Relaxed structures: amorphous SiO2/HfO2 with an oxide layer of 50% Mg and 50% Ta

Each slab has the added oxide between SiO2 below and HfO2 above. Learned potentials melted, quenched and relaxed it. DFT then relaxed only its middle, for up to 12 steps.

A slab (Hf24Mg4O110Si24Ta4), relaxed in r2SCAN:
166
Lattice="10.5 0 0 0 10.5 0 0 0 29" pbc="T T F"
O 3.696 0.195 5.309
O 1.957 2.213 5.346
O 0.95 10.071 5.396
O 6.264 9.827 5.509
O 7.103 7.134 5.682
O 8.821 9.131 5.692
Si 2.177 0.62 5.769
O 6.562 4.452 5.777
O 9.173 5.46 5.773
O 1.336 4.87 5.863
O 0.394 7.495 6.024
O 3.919 3.954 6.121
Si 7.304 8.705 6.137
Si 5.102 0.3 6.165
Si 2.313 3.588 6.213
Si 7.601 5.665 6.219
Si 10.387 9.056 6.18
O 5.554 1.892 6.285
Si 0.138 5.901 6.373
Si 5.445 3.518 6.579
O 2.238 0.575 7.377
O 4.855 10.169 7.649
O 10.259 9.547 7.722
O 2.057 3.175 7.76
O 7.612 5.646 7.841
O 6.982 8.707 7.75
O 0.058 5.784 7.988
O 5.776 3.847 8.169
Si 1.889 1.726 8.445
Si 5.565 8.991 8.515
O 4.657 7.613 8.555
O 0.335 1.472 8.841
O 2.08 7.064 8.896
Si 6.919 4.729 8.973
Si 10.296 10.442 9.051
Si 0.856 6.073 9.324
O 3.058 1.586 9.522
O 8.146 3.905 9.645
Si 3.457 7.289 9.715
O 8.899 10.126 9.806
O 1.467 4.673 9.869
O 5.912 9.826 9.876
O 0.988 9.772 10.023
O 6.304 5.644 10.143
O 10.487 6.773 10.526
O 7.402 1.745 10.616
O 3.295 8.646 10.627
O 3.457 5.993 10.771
Si 6.328 0.528 10.905
Si 3.487 1.747 11.055
Si 8.128 3.138 11.089
Si 2.488 4.694 11.132
Si 2.096 9.593 11.177
O 4.986 1.279 11.379
O 3.333 3.326 11.38
Si 8.754 10.084 11.454
Si 6.803 5.515 11.693
O 2.545 0.59 11.755
O 9.588 3.374 11.798
O 8.283 6.159 11.912
Si 9.621 7.052 11.857
O 9.732 0.651 12.007
O 7.026 3.935 12.021
O 9.031 8.56 12.002
O 7.201 10.216 12
O 1.433 4.747 12.383
O 5.661 6.272 12.486
O 1.524 9.075 12.621
Si 0.322 3.592 12.886
Mg 0.701 0.467 13.111
O 10.38 7.009 13.307
O 1.048 2.297 13.382
O 3.486 7.147 13.777
Si 5.087 6.786 13.914
O 5.992 8.22 14.095
O 10.2 4.343 14.229
Hf 1.663 7.703 14.172
Mg 8.726 8.227 14.265
O 9.924 9.931 14.504
O 5.382 5.687 14.996
O 8.482 6.523 15.378
O 4.642 0.169 15.47
Ta 9.866 5.314 15.745
O 1.729 9.015 15.688
Ta 5.782 9.267 15.691
O 0.847 6.643 15.821
Ta 9.885 0.462 16.036
O 8.319 1.427 16.043
O 7.821 8.915 16.042
Mg 6.805 5.395 16.127
Mg 2.806 0.198 16.217
O 1.045 1.353 16.174
O 4.626 7.988 16.243
O 8.344 4.163 16.328
O 0.103 4.492 17.423
O 9.9 9.615 17.422
Hf 1.288 8.079 17.533
Hf 7.944 2.724 17.67
O 6.14 4.103 17.672
O 2.933 3.962 17.824
O 6.688 6.762 17.772
Ta 8.117 8.115 17.805
O 2.996 9.333 17.784
O 6.157 9.32 17.76
O 2.987 1.451 17.882
O 6.253 1.566 17.904
O 9.737 7.058 17.868
O 2.822 6.811 17.966
O 9.838 1.775 18.05
Hf 1.236 2.768 18.073
Hf 4.605 2.839 18.305
Hf 4.533 8.012 18.273
O 8.27 4.16 19.194
Hf 9.957 5.438 19.333
O 8.163 9.343 19.257
O 1.046 9.403 19.284
Hf 2.837 0.05 19.413
Hf 6.334 0.16 19.378
Hf 9.894 0.186 19.373
Hf 2.804 5.321 19.379
Hf 6.505 5.327 19.366
O 1.102 4.084 19.646
O 4.655 4.177 19.747
O 4.6 9.435 19.734
O 8.067 1.32 19.826
O 1.168 1.419 19.785
O 1.1 6.63 19.811
O 4.738 6.649 19.768
O 8.146 6.643 19.846
O 4.631 1.451 19.86
O 2.881 0.255 21.488
O 6.385 0.255 21.488
O 9.884 0.254 21.489
O 2.888 5.506 21.488
O 6.39 5.505 21.485
O 9.885 5.504 21.487
O 2.889 2.782 21.688
O 6.391 2.784 21.685
O 9.888 2.783 21.687
O 2.888 8.034 21.683
O 6.387 8.033 21.68
O 9.888 8.032 21.683
Hf 1.137 1.671 21.974
Hf 4.64 1.672 21.973
Hf 8.138 1.67 21.974
Hf 1.138 6.921 21.97
Hf 4.637 6.921 21.968
Hf 8.138 6.921 21.968
Hf 2.889 4.256 23.075
Hf 6.391 4.26 23.073
Hf 9.888 4.256 23.075
Hf 2.887 9.508 23.073
Hf 6.386 9.505 23.072
Hf 9.886 9.507 23.073
O 1.135 0.302 23.447
O 4.635 0.303 23.445
O 8.136 0.303 23.449
O 1.139 5.552 23.443
O 4.64 5.553 23.442
O 8.138 5.556 23.446
O 1.137 3.11 23.502
O 4.642 3.113 23.499
O 8.139 3.114 23.499
O 1.137 8.361 23.495
O 4.638 8.361 23.496
O 8.135 8.362 23.492

A slab (Hf24Mg4O110Si24Ta4), relaxed in r2SCAN:
166
Lattice="10.5 0 0 0 10.5 0 0 0 29" pbc="T T F"
O 8.274 3.358 5.223
O 6.327 1.685 5.304
O 5.627 4.313 5.539
O 10.084 5.055 5.632
O 4.597 10.316 5.665
O 1.891 0.118 5.763
Si 6.782 3.162 5.795
O 0.167 2.249 5.938
Si 9.652 3.538 6.079
O 1.067 7.062 6.085
O 9.02 7.674 6.105
O 9.786 10.264 6.064
Si 5.993 0.391 6.232
O 7.184 9.766 6.167
O 3.271 8.268 6.304
O 3.303 5.57 6.38
Si 10.114 6.482 6.443
Si 3.222 9.884 6.385
Si 0.534 0.724 6.467
Si 8.67 9.215 6.595
Si 4.653 4.762 6.804
Si 2.508 6.942 6.797
O 6.888 3.154 7.423
O 4.352 3.371 7.641
O 9.363 3.619 7.662
O 5.704 0.952 7.756
O 5.41 5.811 7.77
O 3.261 10.345 7.937
O 9.987 6.098 8.035
O 0.81 0.624 8.096
Si 5.638 2.513 8.229
O 8.748 9.251 8.217
O 2.224 7.022 8.389
Si 9.175 4.836 8.701
O 6.569 7.898 8.714
Si 2.168 0.381 8.986
O 7.698 5.417 8.965
Si 6.348 6.304 8.97
Si 7.535 9.048 9.28
Si 1.809 7.872 9.739
O 6.69 10.335 9.694
O 5.975 2.427 9.823
O 1.907 9.486 9.814
O 2.609 1.544 9.954
O 9.832 4.312 10.103
O 0.257 7.605 10.185
O 5.661 6.056 10.369
Si 6.645 1.136 10.649
O 8.312 8.694 10.654
O 2.723 7.297 10.962
O 3.458 3.755 11.076
Si 9.588 7.925 11.228
O 8.059 1.406 11.312
Si 2.583 2.48 11.29
Si 0.15 4.118 11.468
Mg 5.016 4.739 11.482
O 0.961 2.717 11.592
O 1.238 5.274 11.649
O 5.541 0.773 11.805
O 9.034 6.507 11.767
Si 2.235 6.399 12.192
Mg 9.133 0.28 12.356
O 10.003 8.944 12.455
O 3.151 1.607 12.58
O 9.623 4.193 12.802
O 7.067 5.072 12.916
Si 4.715 1.491 12.964
Si 8.629 5.542 12.985
O 3.607 5.868 12.986
O 5.362 3.037 13.135
O 1.438 7.133 13.383
O 9.164 1.259 14.087
O 9.114 6.397 14.299
Hf 0.001 8.082 14.333
O 4.945 0.723 14.371
Ta 6.313 4.025 14.472
Si 3.442 5.629 14.607
O 2.474 4.34 14.713
Mg 9.65 3.06 14.782
O 8.824 9.182 14.881
O 1.17 9.674 14.99
O 8.095 4.275 15.09
O 5.047 5.312 15.087
O 5.215 8.695 15.24
O 1.264 2.088 15.545
Ta 8.783 0.334 15.682
O 3.228 6.778 15.689
O 6.137 2.718 15.761
Si 1.642 3.674 15.951
Ta 5.202 10.315 16.042
O 0.155 4.337 16.051
O 10.375 7.311 16.233
Ta 1.57 0.302 16.389
O 7.021 0.368 16.358
Hf 8.92 5.725 16.393
O 3.452 0.421 16.581
O 8.927 2.188 16.571
Hf 5.059 7.093 16.57
O 7.108 6.672 16.71
O 10.167 0.107 17.009
O 2.563 3.726 17.242
Hf 6.943 2.513 17.624
O 5.334 8.982 17.729
O 8.219 4.199 17.807
O 1.631 9.335 17.868
O 5.319 3.73 18.024
Hf 10.432 8.071 18.075
O 8.63 8.851 18.131
O 5.377 1.161 18.194
O 1.568 1.516 18.168
Hf 10.077 2.232 18.432
O 9.656 6.259 18.434
O 4.72 6.461 18.379
Hf 3.651 2.549 18.468
Mg 6.987 7.792 18.534
O 8.178 1.38 18.867
Hf 4.964 10.061 19.547
Hf 5.333 5.014 19.606
Hf 8.558 4.988 19.651
O 7.021 6.276 19.743
Hf 8.727 10.154 19.687
Hf 1.749 10.383 19.66
O 3.445 0.973 19.796
O 10.405 0.838 19.857
O 10.127 3.588 19.856
O 3.661 3.735 20.019
O 10.481 8.843 20.022
O 6.849 9.245 20.038
O 6.947 3.686 20.07
O 3.378 8.979 20.056
O 1.67 4.878 21.729
O 5.172 4.882 21.731
O 8.663 4.882 21.731
O 1.67 10.126 21.724
O 5.171 10.13 21.726
O 8.662 10.131 21.726
O 1.673 2.351 21.92
O 5.175 2.353 21.926
O 8.673 2.355 21.924
O 1.673 7.6 21.922
O 5.173 7.603 21.926
O 8.672 7.603 21.924
Hf 3.423 3.467 22.211
Hf 6.923 3.471 22.215
Hf 10.424 3.466 22.212
Hf 3.425 8.716 22.209
Hf 6.922 8.72 22.212
Hf 10.423 8.715 22.208
Hf 1.673 0.879 23.307
Hf 5.174 0.88 23.311
Hf 8.672 0.881 23.31
Hf 1.673 6.13 23.312
Hf 5.174 6.131 23.316
Hf 8.671 6.132 23.315
O 3.422 2.026 23.738
O 6.924 2.028 23.738
O 10.425 2.026 23.737
O 3.423 4.835 23.685
O 6.921 4.838 23.693
O 10.422 4.836 23.683
O 3.422 7.278 23.739
O 6.924 7.279 23.74
O 10.424 7.278 23.738
O 3.422 10.085 23.68
O 6.921 10.087 23.688
O 10.421 10.085 23.677

A slab (Hf24Mg4O110Si24Ta4), relaxed in r2SCAN:
166
Lattice="10.5 0 0 0 10.5 0 0 0 29" pbc="T T F"
O 10.432 10.447 5.09
O 2.629 0.649 5.19
O 0.204 5.222 5.188
O 7.85 9.579 5.213
O 2.8 4.302 5.307
O 0.784 2.546 5.368
O 5.471 4.987 5.419
O 8.093 5.905 5.379
O 9.876 7.841 5.541
O 6.049 7.687 5.572
O 5.212 10.276 5.587
Si 1.084 0.961 5.671
Si 1.238 4.073 5.769
Si 9.383 9.387 5.783
O 4.524 2.376 5.903
Si 6.55 6.152 5.886
Si 9.622 6.257 5.888
Si 4.257 4.004 6.002
Si 6.425 9.243 5.971
Si 4.026 0.804 6.059
O 1.032 0.646 7.259
O 1.184 4.244 7.381
O 9.28 9.691 7.388
O 6.723 6.075 7.48
O 9.85 6.064 7.507
O 3.598 0.367 7.592
O 4.113 4.438 7.56
O 6.734 9.429 7.573
Si 8.024 10.09 8.336
Si 2.177 0.593 8.381
O 7.815 1.216 8.427
Si 0.467 5.274 8.401
O 5.628 2.714 8.706
Si 4.61 3.938 9.032
O 1.868 9.654 9.025
Si 6.652 6.118 9.097
O 2.137 1.778 9.41
Si 6.92 2.098 9.428
O 1.369 6.215 9.416
O 10.158 4.356 9.496
O 5.485 5.149 9.631
O 6.22 7.587 9.605
O 8.022 5.775 9.904
O 8.072 9.588 9.866
O 7.847 3.219 10.051
O 3.607 3.478 10.184
O 3.829 8.427 10.261
Si 8.815 4.435 10.375
Si 2.471 9.302 10.447
O 6.513 1.13 10.67
Si 5.286 8.043 10.811
Si 2.8 2.17 10.883
Si 1.388 6.719 10.99
O 1.362 8.333 11.11
Si 7.206 10.232 11.072
O 2.848 0.185 11.205
O 5.925 9.356 11.541
O 1.5 2.67 11.747
O 0.082 6.235 11.813
O 2.677 6.249 11.864
O 9.07 4.237 12.014
O 5.155 6.958 11.999
O 3.735 2.157 12.329
O 8.208 10.359 12.306
Si 3.759 7.017 12.822
Mg 3.774 0.052 12.879
Si 10.169 5.103 12.892
O 3.396 8.527 13.315
Ta 2.242 2.917 13.535
O 0.943 4.339 13.492
O 6.403 4.5 13.932
O 9.088 1.559 14.027
O 9.305 8.339 13.981
O 2.282 1.039 14.112
Mg 7.899 3.277 14.077
Ta 8.654 10.076 14.118
O 9.361 5.614 14.204
O 3.892 6.261 14.259
O 3.637 3.676 14.537
O 4.558 0.39 14.833
Ta 5.123 4.916 15.083
O 7.025 10.09 15.103
Mg 2.933 7.861 15.234
O 6.55 2.215 15.303
Hf 9.906 7.095 15.389
O 10.008 10.298 15.434
Si 3.035 0.621 15.482
Si 5.97 0.765 15.577
O 1.078 2.658 15.578
O 1.31 6.708 15.615
Ta 9.915 1.738 15.806
O 5.948 6.502 15.808
O 2.362 9.707 15.79
O 8.817 3.253 15.879
O 3.131 1.41 16.896
O 5.532 4.255 16.915
O 8.702 7.424 16.97
O 5.748 0.707 17.18
O 8.473 1.121 17.209
O 2.968 4.568 17.335
O 3.091 7.871 17.299
Hf 7.238 2.903 17.38
O 0.57 1.043 17.491
Hf 6.94 6.47 17.501
O 0.554 8.145 17.537
O 0.406 4.591 17.565
Hf 1.765 2.955 17.67
O 7.981 4.732 17.662
Hf 1.776 6.238 17.706
O 6.066 8.284 17.832
Hf 1.794 9.689 17.765
Mg 7.074 9.936 17.932
O 5.808 2.796 18.934
Hf 4.426 4.477 18.897
Hf 4.411 7.936 18.871
O 3.43 9.875 18.91
Hf 9.661 1.038 19.007
Hf 4.59 1.164 18.998
Hf 9.495 4.635 19.037
Hf 9.613 8.005 18.977
O 8.629 9.742 19.033
O 8.55 2.767 19.08
O 3.228 2.743 19.166
O 5.761 6.119 19.182
O 3.242 6.244 19.165
O 0.584 2.762 19.402
O 0.521 6.353 19.379
O 8.44 6.458 19.395
O 0.625 9.863 19.474
O 5.972 10.269 19.546
O 4.665 8.099 20.901
O 4.641 4.714 21.032
O 9.881 1.02 21.102
O 9.946 4.59 21.071
O 9.919 8.071 21.115
O 4.734 1.139 21.215
O 2 4.643 21.217
O 1.922 8.105 21.158
O 1.939 0.987 21.303
Hf 1.099 2.85 21.445
O 7.194 4.343 21.507
Hf 0.893 6.305 21.463
Hf 0.811 9.801 21.527
Hf 5.926 9.8 21.451
Hf 6.136 6.17 21.634
O 7.17 8.195 21.678
O 7.245 0.711 22.103
Hf 6.047 2.648 22.593
Hf 3.409 8.078 22.572
Hf 8.773 4.529 22.691
Hf 3.529 4.779 22.726
Hf 8.832 7.87 22.729
Hf 3.461 0.891 22.825
Hf 9.006 1.191 22.824
O 2.686 2.855 22.895
O 10.27 2.854 22.97
O 10.079 6.281 23.033
O 4.758 6.607 23.008
O 4.705 9.614 23.02
O 2.266 6.396 23.061
O 2.155 9.738 23.134
O 7.639 6.221 23.151
O 9.678 9.766 23.177
O 7.857 2.801 23.533
O 5.218 4.134 23.512
O 4.987 1.582 23.832

A slab (Hf24Mg4O110Si24Ta4), relaxed in r2SCAN:
166
Lattice="10.5 0 0 0 10.5 0 0 0 29" pbc="T T F"
O 8.019 7.15 5.317
O 6.321 9.27 5.423
O 5.318 6.712 5.569
O 4.869 4.063 5.71
O 8.17 0.663 5.773
O 5.598 1.404 5.945
Si 6.573 7.713 5.896
O 0.346 6.641 5.965
O 3.066 2.214 6.123
Si 6.651 0.181 6.21
O 2.818 5.676 6.216
Si 4.449 5.534 6.31
O 0.367 1.914 6.361
Si 4.62 2.615 6.443
Si 9.285 6.987 6.356
O 8.524 3.012 6.542
Si 9.27 1.555 6.638
O 1.88 10.378 6.688
Si 1.857 1.486 6.92
Si 1.638 6.504 6.967
O 9.398 8.479 7.008
O 8.886 5.684 7.238
O 2.342 7.92 7.286
O 6.735 7.722 7.515
Si 8.494 4.187 7.655
O 6.513 10.289 7.808
O 4.791 5.529 7.905
Si 1.972 9.331 7.921
O 9.37 0.597 7.961
O 4.869 2.918 8.044
Si 9.541 9.507 8.264
O 7.057 4.287 8.355
O 1.124 5.967 8.433
O 2.27 1.735 8.508
Si 6.81 8.898 8.625
O 9.59 3.572 8.683
Si 5.484 4.293 8.7
O 0.569 9.319 8.758
O 3.149 9.835 8.913
O 8.342 9.057 9.217
Si 2.804 0.751 9.701
Si 1.095 5.527 10.003
O 6.043 8.661 10.011
O 1.194 3.846 10.166
Si 10.058 3.752 10.168
O 5.183 4.497 10.269
O 4.105 1.207 10.527
O 9.945 5.41 10.463
O 1.556 0.612 10.725
O 9.215 2.868 11.17
O 2.017 6.053 11.16
Si 6.763 8.66 11.487
O 8.242 7.926 11.587
Si 5.739 4.401 11.821
O 10.349 9.597 11.887
Si 4.183 1.782 12.073
O 7.19 4.908 12.055
Si 0.904 0.309 12.155
O 5.522 2.798 12.155
Mg 2.643 4.436 12.226
Mg 8.854 5.758 12.153
O 6.93 10.075 12.193
O 5.904 7.57 12.29
O 2.909 2.625 12.399
Si 9.46 8.442 12.56
O 4.59 5.387 12.703
O 3.248 7.793 12.652
O 0.16 1.567 12.817
Si 9.418 2.576 12.77
O 10.192 7.044 12.79
O 4.598 0.577 13.096
Mg 1.534 6.83 13.116
Si 4.633 7.046 13.064
O 1.998 10.333 13.23
O 9.793 4.07 13.375
O 8.138 1.967 13.455
Hf 6.533 0.859 13.697
O 1.686 4.967 13.84
O 8.899 8.942 13.994
Ta 3.019 9.129 14.262
Si 0.404 4.365 14.614
O 4.676 7.759 14.563
O 5.722 2.465 14.792
O 1.699 8.083 14.778
O 0.448 2.908 15.387
O 6.951 10.369 15.419
O 6.909 5.08 15.656
O 10.367 5.457 15.65
O 10.027 0.24 15.76
Ta 8.722 9.248 15.836
O 3.684 10.03 15.825
Mg 5.499 8.881 16.008
Ta 6.259 3.44 16.205
O 7.252 7.907 16.201
Ta 0.546 1.518 16.714
O 9.735 8.007 16.826
O 2.309 2.261 17.14
O 7.773 2.713 17.103
Hf 6.884 6.306 17.319
O 5.249 2.043 17.465
O 5.182 4.638 17.502
Hf 0.112 6.217 17.482
O 5 7.312 17.457
O 1.889 7.434 17.574
O 1.576 10.427 17.628
Hf 3.512 0.663 17.731
O 1.774 4.901 17.678
O 5.361 9.986 17.729
O 8.456 10.098 17.675
O 8.688 5.411 17.855
Hf 6.918 0.808 18.036
Hf 3.407 6.176 18.077
O 10.327 2.364 18.235
Hf 1.764 3.422 19.018
Hf 8.6 3.724 19.039
O 7.102 7.559 18.993
Hf 1.594 8.819 19.079
Hf 5.185 3.334 19.21
O 10.417 7.436 19.246
Hf 5.268 8.566 19.193
Hf 8.847 8.717 19.175
O 3.463 2.166 19.318
O 3.442 9.962 19.442
O 6.998 2.215 19.456
O 10.468 4.517 19.584
O 3.472 4.704 19.567
O 6.856 4.735 19.558
O 3.507 7.448 19.556
O 10.437 9.961 19.643
O 6.927 10.014 19.671
O 1.695 3.58 21.247
O 5.19 3.582 21.249
O 8.7 3.584 21.249
O 1.69 8.831 21.242
O 5.2 8.832 21.243
O 8.695 8.834 21.242
O 1.699 0.859 21.43
O 5.193 0.86 21.435
O 8.696 0.859 21.435
O 1.696 6.106 21.44
O 5.195 6.108 21.437
O 8.693 6.108 21.438
Hf 3.445 4.989 21.732
Hf 6.944 4.992 21.729
Hf 10.444 4.989 21.732
Hf 3.445 10.242 21.721
Hf 6.945 10.243 21.723
Hf 10.447 10.24 21.722
Hf 1.698 2.324 22.828
Hf 5.194 2.325 22.83
Hf 8.698 2.325 22.828
Hf 1.695 7.575 22.826
Hf 5.196 7.576 22.826
Hf 8.695 7.579 22.827
O 10.449 1.175 23.248
O 3.441 3.615 23.206
O 6.945 3.618 23.2
O 10.45 3.618 23.206
O 3.443 8.866 23.189
O 6.947 8.871 23.198
O 10.444 8.869 23.197
O 3.445 1.172 23.255
O 6.945 1.178 23.251
O 3.447 6.426 23.258
O 6.944 6.429 23.255
O 10.443 6.428 23.255

A slab (Hf24Mg4O110Si24Ta4), relaxed in r2SCAN:
166
Lattice="10.5 0 0 0 10.5 0 0 0 29" pbc="T T F"
O 5.676 0.878 5.155
O 5.989 3.707 5.287
O 4.788 8.552 5.371
O 7.83 5.786 5.563
O 5.156 6.067 5.918
Si 5.959 2.256 6.037
O -0.001 6.681 6.01
O 2.629 6.923 6.05
Si 5.198 10.013 5.974
Si 6.423 5.077 6.063
Si 4.192 7.309 6.277
O 2.158 2.069 6.432
O 1.403 4.589 6.427
Si 8.938 6.659 6.418
O 8.448 8.192 6.411
O 8.978 0.225 6.646
O 3.774 10.405 6.643
O 7.445 2.252 6.661
Si 1.363 6.176 6.75
O 10.113 2.678 6.953
O 6.44 9.789 6.995
O 4.737 2.256 7.137
Si 1.163 3.161 7.113
Si 3.377 1.341 7.227
Si 8.029 9.513 7.203
Si 8.837 1.728 7.258
O 6.666 4.734 7.657
O 8.926 6.031 7.928
O 4.245 7.67 7.875
O 1.363 6.406 8.378
O 6.693 7.176 8.498
Si 7.486 5.762 8.611
O 2.813 1.052 8.725
O 1.645 3.34 8.669
O 8.263 9.516 8.814
O 8.643 1.626 8.865
Si 5.213 7.354 9.115
Si 2.458 6.647 9.649
Si 2.083 2.144 9.672
O 4.098 6.201 9.701
Si 8.349 0.308 9.805
O 7.739 5.27 10.102
O 2.572 8.254 10.111
O 5.199 8.582 10.121
O 9.696 0.242 10.686
O 6.991 0.375 10.68
O 1.782 5.602 10.682
Si 3.83 8.989 10.923
O 4.209 0.102 11.068
O 1.842 2.066 11.168
Si 5.706 0.536 11.683
Si 7.491 5.664 11.68
O 6.158 6.478 11.806
O 5.707 2.131 12.001
Si 10.299 10.395 12.14
Si 1.257 5.492 12.22
O 8.727 6.497 12.302
O 1.399 10.175 12.326
O 7.469 4.142 12.391
O 3.842 8.325 12.396
O 0.739 7.002 12.501
O 9.503 9.05 12.562
O 0.366 4.289 12.703
Mg 4.53 6.483 12.738
O 10.286 1.307 13.024
Si 6.173 3.335 12.968
O 4.921 4.4 12.996
O 2.718 5.392 13.034
Si 9.784 7.501 12.981
O 5.803 10.179 13.046
O 3.032 2.611 13.392
Ta 1.74 1.21 13.55
Mg 9.559 3.261 13.693
Si 3.487 4.111 13.707
Hf 4.468 9.258 14.186
O 6.367 2.893 14.487
O 2.867 10.432 14.5
O 9.845 7.491 14.591
O 4.387 7.23 14.715
O 8.606 4.524 14.983
O 1.182 1.998 15.22
O 8.931 2.004 15.238
O 3.521 4.437 15.272
O 8.166 9.294 15.36
O 0.17 10.023 15.387
Si 9.689 8.742 15.612
Ta 7.615 3.372 15.933
O 5.344 9.898 15.854
Ta 3.302 6.342 16.129
Mg 2.01 3.463 16.363
O 2.201 7.821 16.414
Mg 1.9 9.757 16.417
O 1.583 5.381 16.503
Hf 10.176 1.377 16.698
Ta 7.029 9.857 16.733
O 6.615 1.443 16.796
O 9.918 8.121 17.088
O 6.694 4.509 17.206
O 3.366 2.683 17.504
O 8.721 2.809 17.595
O 6.85 8.229 17.619
O 8.661 0.146 17.699
Hf 4.691 1.232 17.721
O 4.072 6.148 17.743
Hf 0.602 6.652 17.711
O 3.373 10.191 17.658
O 0.753 2.826 17.832
O 0.722 10.485 17.881
O 9.789 5.424 18.392
O 6.194 10.422 18.674
Hf 7.516 1.615 18.821
O 5.83 2.619 18.9
Hf 6.228 4.592 19.137
Hf 9.89 3.687 19.242
O 1.93 6.729 19.176
Hf 2.52 2.697 19.389
Hf 6.388 8.5 19.527
O 3.939 1.237 19.633
O 5.767 6.555 19.569
Hf 2.707 10.114 19.575
Hf 10.03 10.259 19.569
O 9.287 1.6 19.74
O 1.411 1.159 19.949
O 4.228 4.356 19.911
Hf 3.644 6.366 19.936
O 7.922 3.811 19.982
O 4.342 8.683 20.082
O 8.245 9.101 20.088
O 1.157 3.938 20.179
O 1.055 9.054 20.164
O 2.86 5.179 21.777
O 6.357 5.182 21.776
O 9.851 5.183 21.777
O 2.859 10.429 21.777
O 6.359 10.433 21.778
O 9.851 10.434 21.779
O 2.863 2.653 21.969
O 6.364 2.656 21.974
O 9.863 2.658 21.974
O 2.864 7.904 21.97
O 6.364 7.907 21.975
O 9.862 7.908 21.974
Hf 1.113 3.77 22.261
Hf 4.613 3.771 22.261
Hf 8.112 3.773 22.264
Hf 1.114 9.02 22.262
Hf 4.614 9.02 22.262
Hf 8.112 9.023 22.266
Hf 2.863 1.184 23.361
Hf 6.363 1.185 23.364
Hf 9.862 1.187 23.363
Hf 2.864 6.433 23.36
Hf 6.364 6.434 23.363
Hf 9.862 6.436 23.362
O 1.11 5.141 23.729
O 4.613 5.14 23.733
O 8.108 5.143 23.736
O 1.11 10.391 23.731
O 4.614 10.391 23.734
O 8.108 10.394 23.738
O 1.116 2.332 23.788
O 4.611 2.332 23.788
O 8.114 2.335 23.79
O 1.116 7.582 23.787
O 4.613 7.582 23.788
O 8.115 7.585 23.79
